Relaxed structures from a DFT study of atomic Cl adsorbed on Si-terminated tetragonal MoSi2(112) precovered with 4.8 Si per nm²

They can include metastable forms and reference structures, such as a clean host or a free molecule. Learned potentials proposed many of the starting structures, and made any amorphous part.

A slab (Mo24Si66), relaxed in rev-vdW-DF2 with the first 48 atoms held:
90
Lattice="12.8556 0 0 -3.222 9.6417 0 0 0 25" pbc="T T F"
Si 3.178 3.18 6
Si 9.606 3.18 6
Si -0.039 6.394 6
Si 6.389 6.394 6
Si 3.172 9.608 6
Si 9.6 9.608 6
Si 5.609 2.397 6.673
Si 12.036 2.397 6.673
Si 2.392 5.611 6.673
Si 8.82 5.611 6.673
Si -0.825 8.825 6.673
Si 5.603 8.825 6.673
Mo 1.581 1.583 7.321
Mo 8.009 1.583 7.321
Mo 4.793 4.797 7.321
Mo 11.22 4.797 7.321
Mo 1.576 8.011 7.321
Mo 8.004 8.011 7.321
Si 3.982 0.769 7.968
Si 10.41 0.769 7.968
Si 0.765 3.983 7.968
Si 7.193 3.983 7.968
Si 3.977 7.197 7.968
Si 10.404 7.197 7.968
Si 3.196 3.199 8.641
Si 9.624 3.199 8.641
Si -0.02 6.413 8.641
Si 6.407 6.413 8.641
Si 3.191 9.627 8.641
Si 9.619 9.627 8.641
Mo 5.597 2.385 9.289
Mo 12.024 2.385 9.289
Mo 2.38 5.599 9.289
Mo 8.808 5.599 9.289
Mo -0.836 8.813 9.289
Mo 5.591 8.813 9.289
Si 1.57 1.571 9.937
Si 7.997 1.571 9.937
Si 4.781 4.785 9.937
Si 11.209 4.785 9.937
Si 1.564 7.999 9.937
Si 7.992 7.999 9.937
Si 4 0.787 10.609
Si 10.428 0.787 10.609
Si 0.784 4.001 10.609
Si 7.212 4.001 10.609
Si 3.995 7.215 10.609
Si 10.423 7.215 10.609
Mo 3.191 3.189 11.275
Mo 9.623 3.177 11.309
Mo -0.037 6.411 11.268
Mo 6.399 6.409 11.274
Mo 3.194 9.623 11.268
Mo 9.615 9.622 11.303
Si 5.598 2.375 11.927
Si 12.015 2.402 11.945
Si 2.393 5.603 11.868
Si 8.82 5.604 11.9
Si -0.81 8.814 11.891
Si 5.589 8.82 11.885
Si 7.994 8.039 12.438
Si 1.645 1.603 12.602
Si 8.022 1.574 12.617
Si 4.77 4.764 12.595
Si 1.58 8.008 12.589
Si 11.209 4.779 12.791
Mo 4.015 7.228 13.134
Mo 4.03 0.788 13.184
Mo 0.797 4.032 13.158
Mo 7.218 4.009 13.17
Mo 10.384 7.268 13.213
Mo 10.455 0.745 13.272
Si 0.091 0.041 13.868
Si 9.506 3.128 13.941
Si 3.072 3.219 13.943
Si -0.063 6.406 13.856
Si 6.36 6.393 13.874
Si 2.966 9.474 14.122
Si 2.306 5.802 14.4
Si 5.31 9.03 14.404
Si 5.964 2.254 14.509
Si 9.011 5.445 14.455
Si -0.729 8.759 14.494
Si -0.377 2.294 14.554
Si 8.191 7.861 14.824
Si 4.609 5.049 15.115
Si 3.988 2.075 15.809
Si 10.53 2.166 15.841
Si 1.101 9.37 15.789
Si 6.898 9.478 16.013

A slab (Mo24Si66), relaxed in rev-vdW-DF2 with the first 48 atoms held:
90
Lattice="12.8556 0 0 -3.222 9.6417 0 0 0 25" pbc="T T F"
Si 3.178 3.18 6
Si 9.606 3.18 6
Si -0.039 6.394 6
Si 6.389 6.394 6
Si 3.172 9.608 6
Si 9.6 9.608 6
Si 5.609 2.397 6.673
Si 12.036 2.397 6.673
Si 2.392 5.611 6.673
Si 8.82 5.611 6.673
Si -0.825 8.825 6.673
Si 5.603 8.825 6.673
Mo 1.581 1.583 7.321
Mo 8.009 1.583 7.321
Mo 4.793 4.797 7.321
Mo 11.22 4.797 7.321
Mo 1.576 8.011 7.321
Mo 8.004 8.011 7.321
Si 3.982 0.769 7.968
Si 10.41 0.769 7.968
Si 0.765 3.983 7.968
Si 7.193 3.983 7.968
Si 3.977 7.197 7.968
Si 10.404 7.197 7.968
Si 3.196 3.199 8.641
Si 9.624 3.199 8.641
Si -0.02 6.413 8.641
Si 6.407 6.413 8.641
Si 3.191 9.627 8.641
Si 9.619 9.627 8.641
Mo 5.597 2.385 9.289
Mo 12.024 2.385 9.289
Mo 2.38 5.599 9.289
Mo 8.808 5.599 9.289
Mo -0.836 8.813 9.289
Mo 5.591 8.813 9.289
Si 1.57 1.571 9.937
Si 7.997 1.571 9.937
Si 4.781 4.785 9.937
Si 11.209 4.785 9.937
Si 1.564 7.999 9.937
Si 7.992 7.999 9.937
Si 4 0.787 10.609
Si 10.428 0.787 10.609
Si 0.784 4.001 10.609
Si 7.212 4.001 10.609
Si 3.995 7.215 10.609
Si 10.423 7.215 10.609
Mo 3.203 3.199 11.314
Mo 9.618 3.176 11.294
Mo -0.046 6.424 11.269
Mo 6.408 6.405 11.261
Mo 3.186 9.62 11.319
Mo 9.605 9.615 11.265
Si 5.583 2.388 11.942
Si 2.387 5.633 11.905
Si 8.812 5.6 11.885
Si -0.822 8.816 11.94
Si 5.605 8.812 11.9
Si 12.017 2.398 11.952
Si 7.995 8.014 12.43
Si 1.609 1.639 12.532
Si 1.571 8.023 12.535
Si 8.045 1.585 12.607
Si 11.179 4.739 12.742
Si 4.816 4.814 12.666
Mo 0.782 4.059 13.143
Mo 4.041 7.212 13.135
Mo 3.947 0.796 13.228
Mo 7.235 4.002 13.17
Mo 10.398 7.257 13.24
Mo 10.483 0.725 13.279
Si 0.033 0.03 13.761
Si -0.102 6.316 13.823
Si 9.531 3.104 13.941
Si 3.132 3.376 13.899
Si 6.377 6.359 13.86
Si 3.076 9.581 14.008
Si 9.036 5.409 14.411
Si 5.349 8.968 14.438
Si 5.932 2.283 14.494
Si 2.341 5.791 14.537
Si -0.262 2.399 14.736
Si -0.784 8.676 14.688
Si 8.228 7.852 14.808
Si 1.852 1.228 15.165
Si 1.482 8.095 15.189
Si 3.978 2.295 15.785
Si 10.549 2.177 15.873
Si 6.969 9.475 15.998

A slab (Mo24Si66), relaxed in rev-vdW-DF2 with the first 48 atoms held:
90
Lattice="12.8556 0 0 -3.222 9.6417 0 0 0 25" pbc="T T F"
Si 3.178 3.18 6
Si 9.606 3.18 6
Si -0.039 6.394 6
Si 6.389 6.394 6
Si 3.172 9.608 6
Si 9.6 9.608 6
Si 5.609 2.397 6.673
Si 12.036 2.397 6.673
Si 2.392 5.611 6.673
Si 8.82 5.611 6.673
Si -0.825 8.825 6.673
Si 5.603 8.825 6.673
Mo 1.581 1.583 7.321
Mo 8.009 1.583 7.321
Mo 4.793 4.797 7.321
Mo 11.22 4.797 7.321
Mo 1.576 8.011 7.321
Mo 8.004 8.011 7.321
Si 3.982 0.769 7.968
Si 10.41 0.769 7.968
Si 0.765 3.983 7.968
Si 7.193 3.983 7.968
Si 3.977 7.197 7.968
Si 10.404 7.197 7.968
Si 3.196 3.199 8.641
Si 9.624 3.199 8.641
Si -0.02 6.413 8.641
Si 6.407 6.413 8.641
Si 3.191 9.627 8.641
Si 9.619 9.627 8.641
Mo 5.597 2.385 9.289
Mo 12.024 2.385 9.289
Mo 2.38 5.599 9.289
Mo 8.808 5.599 9.289
Mo -0.836 8.813 9.289
Mo 5.591 8.813 9.289
Si 1.57 1.571 9.937
Si 7.997 1.571 9.937
Si 4.781 4.785 9.937
Si 11.209 4.785 9.937
Si 1.564 7.999 9.937
Si 7.992 7.999 9.937
Si 4 0.787 10.609
Si 10.428 0.787 10.609
Si 0.784 4.001 10.609
Si 7.212 4.001 10.609
Si 3.995 7.215 10.609
Si 10.423 7.215 10.609
Mo 3.2 3.184 11.321
Mo 9.624 3.179 11.256
Mo -0.037 6.404 11.301
Mo 6.408 6.408 11.298
Mo 3.17 9.624 11.278
Mo 9.605 9.625 11.253
Si 2.391 5.575 11.935
Si 8.819 5.602 11.902
Si -0.855 8.836 11.895
Si 5.582 8.818 11.902
Si 5.592 2.394 12.004
Si 12.033 2.365 11.952
Si 1.572 1.568 12.542
Si 8.001 1.577 12.532
Si 1.581 8.014 12.505
Si 11.24 4.793 12.555
Si 4.868 4.823 12.701
Si 7.994 7.989 12.677
Mo 3.956 0.748 13.182
Mo 10.401 0.785 13.178
Mo 0.821 3.996 13.228
Mo 7.339 4.002 13.216
Mo -2.422 7.269 13.17
Mo 3.964 7.256 13.168
Si 9.666 3.167 13.759
Si 9.55 9.615 13.823
Si 3.266 3.2 13.889
Si 6.415 6.299 13.923
Si 0.042 6.352 13.878
Si 3.143 9.638 13.878
Si 5.874 8.569 14.436
Si 2.551 5.544 14.527
Si 9.062 5.599 14.473
Si -0.746 8.68 14.496
Si 0.988 1.979 14.937
Si 7.389 2.032 14.957
Si 11.312 4.518 15.096
Si 1.848 7.829 15.113
Si 4.93 2.02 15.197
Si 11.405 1.996 15.245
Si 9.357 0.803 15.844
Si 2.931 0.859 15.899

A slab (ClMo24Si66), relaxed in rev-vdW-DF2 with the first 48 atoms held:
91
Lattice="12.8556 0 0 -3.222 9.6417 0 0 0 25" pbc="T T F"
Si 3.178 3.18 6
Si 9.606 3.18 6
Si -0.039 6.394 6
Si 6.389 6.394 6
Si 3.172 9.608 6
Si 9.6 9.608 6
Si 5.609 2.397 6.673
Si 12.036 2.397 6.673
Si 2.392 5.611 6.673
Si 8.82 5.611 6.673
Si -0.825 8.825 6.673
Si 5.603 8.825 6.673
Mo 1.581 1.583 7.321
Mo 8.009 1.583 7.321
Mo 4.793 4.797 7.321
Mo 11.22 4.797 7.321
Mo 1.576 8.011 7.321
Mo 8.004 8.011 7.321
Si 3.982 0.769 7.968
Si 10.41 0.769 7.968
Si 0.765 3.983 7.968
Si 7.193 3.983 7.968
Si 3.977 7.197 7.968
Si 10.404 7.197 7.968
Si 3.196 3.199 8.641
Si 9.624 3.199 8.641
Si -0.02 6.413 8.641
Si 6.407 6.413 8.641
Si 3.191 9.627 8.641
Si 9.619 9.627 8.641
Mo 5.597 2.385 9.289
Mo 12.024 2.385 9.289
Mo 2.38 5.599 9.289
Mo 8.808 5.599 9.289
Mo -0.836 8.813 9.289
Mo 5.591 8.813 9.289
Si 1.57 1.571 9.937
Si 7.997 1.571 9.937
Si 4.781 4.785 9.937
Si 11.209 4.785 9.937
Si 1.564 7.999 9.937
Si 7.992 7.999 9.937
Si 4 0.787 10.609
Si 10.428 0.787 10.609
Si 0.784 4.001 10.609
Si 7.212 4.001 10.609
Si 3.995 7.215 10.609
Si 10.423 7.215 10.609
Mo 3.181 3.176 11.267
Mo 9.632 3.173 11.266
Mo -0.027 6.403 11.316
Mo 6.396 6.408 11.32
Mo 3.176 9.629 11.258
Mo 9.606 9.618 11.279
Si 2.388 5.599 11.914
Si 8.823 5.577 11.897
Si -0.846 8.824 11.913
Si 5.587 8.842 11.894
Si 5.605 2.373 11.958
Si 12.038 2.368 11.956
Si 1.563 1.548 12.549
Si 7.993 1.566 12.547
Si 11.247 4.803 12.532
Si 4.814 4.805 12.56
Si 1.591 8.027 12.638
Si 8.01 8.014 12.654
Mo 3.989 7.275 13.146
Mo 3.978 0.794 13.183
Mo 10.411 0.803 13.19
Mo 7.271 3.998 13.217
Mo 10.418 7.205 13.189
Mo 0.87 4.011 13.273
Si 3.224 3.18 13.765
Si 9.646 3.253 13.782
Si 3.15 9.603 13.839
Si 0.048 6.364 13.899
Si 6.397 6.357 13.915
Si 9.587 9.566 13.866
Si 2.656 5.618 14.5
Si -0.561 8.599 14.467
Si 5.804 8.652 14.451
Si 8.746 5.816 14.561
Si 1.065 1.96 14.962
Si 7.475 1.961 14.95
Si -1.404 4.564 14.965
Si 4.865 4.528 15.119
Si 5.034 2.026 15.206
Si 11.47 1.967 15.196
Si 3.018 0.797 15.892
Si 9.412 0.809 15.923
Cl 8.538 5.728 16.67

A slab (ClMo24Si66), relaxed in rev-vdW-DF2 with the first 48 atoms held:
91
Lattice="12.8556 0 0 -3.222 9.6417 0 0 0 25" pbc="T T F"
Si 3.178 3.18 6
Si 9.606 3.18 6
Si -0.039 6.394 6
Si 6.389 6.394 6
Si 3.172 9.608 6
Si 9.6 9.608 6
Si 5.609 2.397 6.673
Si 12.036 2.397 6.673
Si 2.392 5.611 6.673
Si 8.82 5.611 6.673
Si -0.825 8.825 6.673
Si 5.603 8.825 6.673
Mo 1.581 1.583 7.321
Mo 8.009 1.583 7.321
Mo 4.793 4.797 7.321
Mo 11.22 4.797 7.321
Mo 1.576 8.011 7.321
Mo 8.004 8.011 7.321
Si 3.982 0.769 7.968
Si 10.41 0.769 7.968
Si 0.765 3.983 7.968
Si 7.193 3.983 7.968
Si 3.977 7.197 7.968
Si 10.404 7.197 7.968
Si 3.196 3.199 8.641
Si 9.624 3.199 8.641
Si -0.02 6.413 8.641
Si 6.407 6.413 8.641
Si 3.191 9.627 8.641
Si 9.619 9.627 8.641
Mo 5.597 2.385 9.289
Mo 12.024 2.385 9.289
Mo 2.38 5.599 9.289
Mo 8.808 5.599 9.289
Mo -0.836 8.813 9.289
Mo 5.591 8.813 9.289
Si 1.57 1.571 9.937
Si 7.997 1.571 9.937
Si 4.781 4.785 9.937
Si 11.209 4.785 9.937
Si 1.564 7.999 9.937
Si 7.992 7.999 9.937
Si 4 0.787 10.609
Si 10.428 0.787 10.609
Si 0.784 4.001 10.609
Si 7.212 4.001 10.609
Si 3.995 7.215 10.609
Si 10.423 7.215 10.609
Mo 3.204 3.173 11.265
Mo 9.608 3.176 11.266
Mo -0.032 6.408 11.32
Mo 6.401 6.403 11.316
Mo 3.178 9.619 11.279
Mo 9.604 9.629 11.258
Si 2.395 5.576 11.897
Si 8.817 5.598 11.915
Si -0.841 8.842 11.894
Si 5.582 8.824 11.913
Si 5.611 2.368 11.956
Si 12.033 2.372 11.958
Si 7.991 1.549 12.549
Si 1.565 1.566 12.547
Si 4.819 4.803 12.533
Si 11.242 4.805 12.56
Si 8.02 8.027 12.639
Si 1.582 8.013 12.655
Mo 10.418 7.276 13.146
Mo 3.984 0.803 13.19
Mo 10.405 0.794 13.183
Mo 0.843 3.997 13.216
Mo 3.99 7.204 13.189
Mo 7.297 4.011 13.273
Si 9.651 3.18 13.765
Si 3.218 3.252 13.781
Si 9.578 9.604 13.839
Si -0.031 6.356 13.914
Si 6.476 6.365 13.901
Si 3.161 9.566 13.866
Si -0.623 8.652 14.449
Si 9.083 5.621 14.502
Si 5.866 8.6 14.466
Si 2.315 5.818 14.559
Si 1.046 1.962 14.952
Si 7.493 1.96 14.962
Si 5.027 4.561 14.963
Si 11.292 4.526 15.118
Si 5.04 1.966 15.198
Si 11.462 2.025 15.206
Si 2.981 0.807 15.924
Si 9.447 0.797 15.89
Cl 2.107 5.729 16.669

A slab (ClMo24Si66), relaxed in rev-vdW-DF2 with the first 48 atoms held:
91
Lattice="12.8556 0 0 -3.222 9.6417 0 0 0 25" pbc="T T F"
Si 3.178 3.18 6
Si 9.606 3.18 6
Si -0.039 6.394 6
Si 6.389 6.394 6
Si 3.172 9.608 6
Si 9.6 9.608 6
Si 5.609 2.397 6.673
Si 12.036 2.397 6.673
Si 2.392 5.611 6.673
Si 8.82 5.611 6.673
Si -0.825 8.825 6.673
Si 5.603 8.825 6.673
Mo 1.581 1.583 7.321
Mo 8.009 1.583 7.321
Mo 4.793 4.797 7.321
Mo 11.22 4.797 7.321
Mo 1.576 8.011 7.321
Mo 8.004 8.011 7.321
Si 3.982 0.769 7.968
Si 10.41 0.769 7.968
Si 0.765 3.983 7.968
Si 7.193 3.983 7.968
Si 3.977 7.197 7.968
Si 10.404 7.197 7.968
Si 3.196 3.199 8.641
Si 9.624 3.199 8.641
Si -0.02 6.413 8.641
Si 6.407 6.413 8.641
Si 3.191 9.627 8.641
Si 9.619 9.627 8.641
Mo 5.597 2.385 9.289
Mo 12.024 2.385 9.289
Mo 2.38 5.599 9.289
Mo 8.808 5.599 9.289
Mo -0.836 8.813 9.289
Mo 5.591 8.813 9.289
Si 1.57 1.571 9.937
Si 7.997 1.571 9.937
Si 4.781 4.785 9.937
Si 11.209 4.785 9.937
Si 1.564 7.999 9.937
Si 7.992 7.999 9.937
Si 4 0.787 10.609
Si 10.428 0.787 10.609
Si 0.784 4.001 10.609
Si 7.212 4.001 10.609
Si 3.995 7.215 10.609
Si 10.423 7.215 10.609
Mo 3.181 3.18 11.269
Mo 9.628 3.19 11.284
Mo -0.024 6.406 11.297
Mo 6.396 6.405 11.321
Mo 3.174 9.633 11.256
Mo 9.608 9.603 11.264
Si 2.389 5.617 11.91
Si 8.815 5.588 11.885
Si -0.839 8.816 11.895
Si 5.599 8.847 11.903
Si 5.613 2.372 11.959
Si 12.03 2.36 11.967
Si 1.563 1.537 12.486
Si 8.018 1.557 12.543
Si -1.603 4.826 12.65
Si 4.823 4.816 12.559
Si 1.564 8.007 12.669
Si 8 8.015 12.661
Mo 3.977 7.27 13.132
Mo 3.97 0.812 13.202
Mo 10.404 0.785 13.178
Mo 7.294 3.988 13.238
Mo 10.435 7.228 13.188
Mo 0.857 3.979 13.255
Si 3.249 3.227 13.75
Si 9.683 3.18 13.826
Si 3.145 9.588 13.834
Si 0 6.317 13.894
Si 9.586 9.512 13.932
Si 6.393 6.31 13.97
Si 8.886 5.695 14.38
Si 5.8 8.557 14.441
Si 2.582 5.667 14.516
Si -0.524 8.569 14.451
Si 1.341 1.844 14.86
Si 7.455 1.959 14.926
Si -0.994 3.208 14.914
Si 4.799 4.587 15.131
Si 5.062 2.057 15.199
Si 9.359 0.75 15.782
Si 11.736 0.945 15.777
Si 3.151 0.689 15.957
Cl -1.16 4.424 16.668

A slab (Mo24Si66), relaxed in rev-vdW-DF2 with the first 48 atoms held:
90
Lattice="12.8556 0 0 -3.222 9.6417 0 0 0 25" pbc="T T F"
Si 3.178 3.18 6
Si 9.606 3.18 6
Si -0.039 6.394 6
Si 6.389 6.394 6
Si 3.172 9.608 6
Si 9.6 9.608 6
Si 5.609 2.397 6.673
Si 12.036 2.397 6.673
Si 2.392 5.611 6.673
Si 8.82 5.611 6.673
Si -0.825 8.825 6.673
Si 5.603 8.825 6.673
Mo 1.581 1.583 7.321
Mo 8.009 1.583 7.321
Mo 4.793 4.797 7.321
Mo 11.22 4.797 7.321
Mo 1.576 8.011 7.321
Mo 8.004 8.011 7.321
Si 3.982 0.769 7.968
Si 10.41 0.769 7.968
Si 0.765 3.983 7.968
Si 7.193 3.983 7.968
Si 3.977 7.197 7.968
Si 10.404 7.197 7.968
Si 3.196 3.199 8.641
Si 9.624 3.199 8.641
Si -0.02 6.413 8.641
Si 6.407 6.413 8.641
Si 3.191 9.627 8.641
Si 9.619 9.627 8.641
Mo 5.597 2.385 9.289
Mo 12.024 2.385 9.289
Mo 2.38 5.599 9.289
Mo 8.808 5.599 9.289
Mo -0.836 8.813 9.289
Mo 5.591 8.813 9.289
Si 1.57 1.571 9.937
Si 7.997 1.571 9.937
Si 4.781 4.785 9.937
Si 11.209 4.785 9.937
Si 1.564 7.999 9.937
Si 7.992 7.999 9.937
Si 4 0.787 10.609
Si 10.428 0.787 10.609
Si 0.784 4.001 10.609
Si 7.212 4.001 10.609
Si 3.995 7.215 10.609
Si 10.423 7.215 10.609
Mo 3.192 3.175 11.261
Mo 9.619 3.175 11.261
Mo -0.026 6.408 11.328
Mo 6.401 6.407 11.326
Mo 3.176 9.626 11.262
Mo 9.604 9.627 11.262
Si 2.392 5.587 11.927
Si 8.819 5.586 11.929
Si -0.844 8.832 11.906
Si 5.584 8.832 11.905
Si 5.609 2.375 11.961
Si 12.036 2.375 11.961
Si 1.565 1.552 12.539
Si 7.992 1.553 12.537
Si -1.602 4.802 12.558
Si 4.826 4.802 12.557
Si 1.588 8.02 12.647
Si 8.015 8.02 12.645
Mo 3.981 0.802 13.187
Mo 10.407 0.802 13.187
Mo 0.868 3.985 13.228
Mo 7.295 3.985 13.228
Mo 3.985 7.25 13.156
Mo 10.412 7.251 13.155
Si 3.214 3.208 13.76
Si 9.64 3.209 13.762
Si 9.577 9.587 13.85
Si 3.151 9.586 13.85
Si -0.006 6.33 13.965
Si 6.425 6.33 13.961
Si -0.58 8.611 14.449
Si 2.489 5.682 14.512
Si 8.919 5.683 14.517
Si 5.851 8.61 14.451
Si 1.044 1.96 14.939
Si 7.475 1.96 14.939
Si 4.775 4.68 15.085
Si 11.2 4.682 15.089
Si 5.025 2.059 15.191
Si 11.454 2.06 15.189
Si 3.002 0.817 15.88
Si 9.434 0.816 15.88
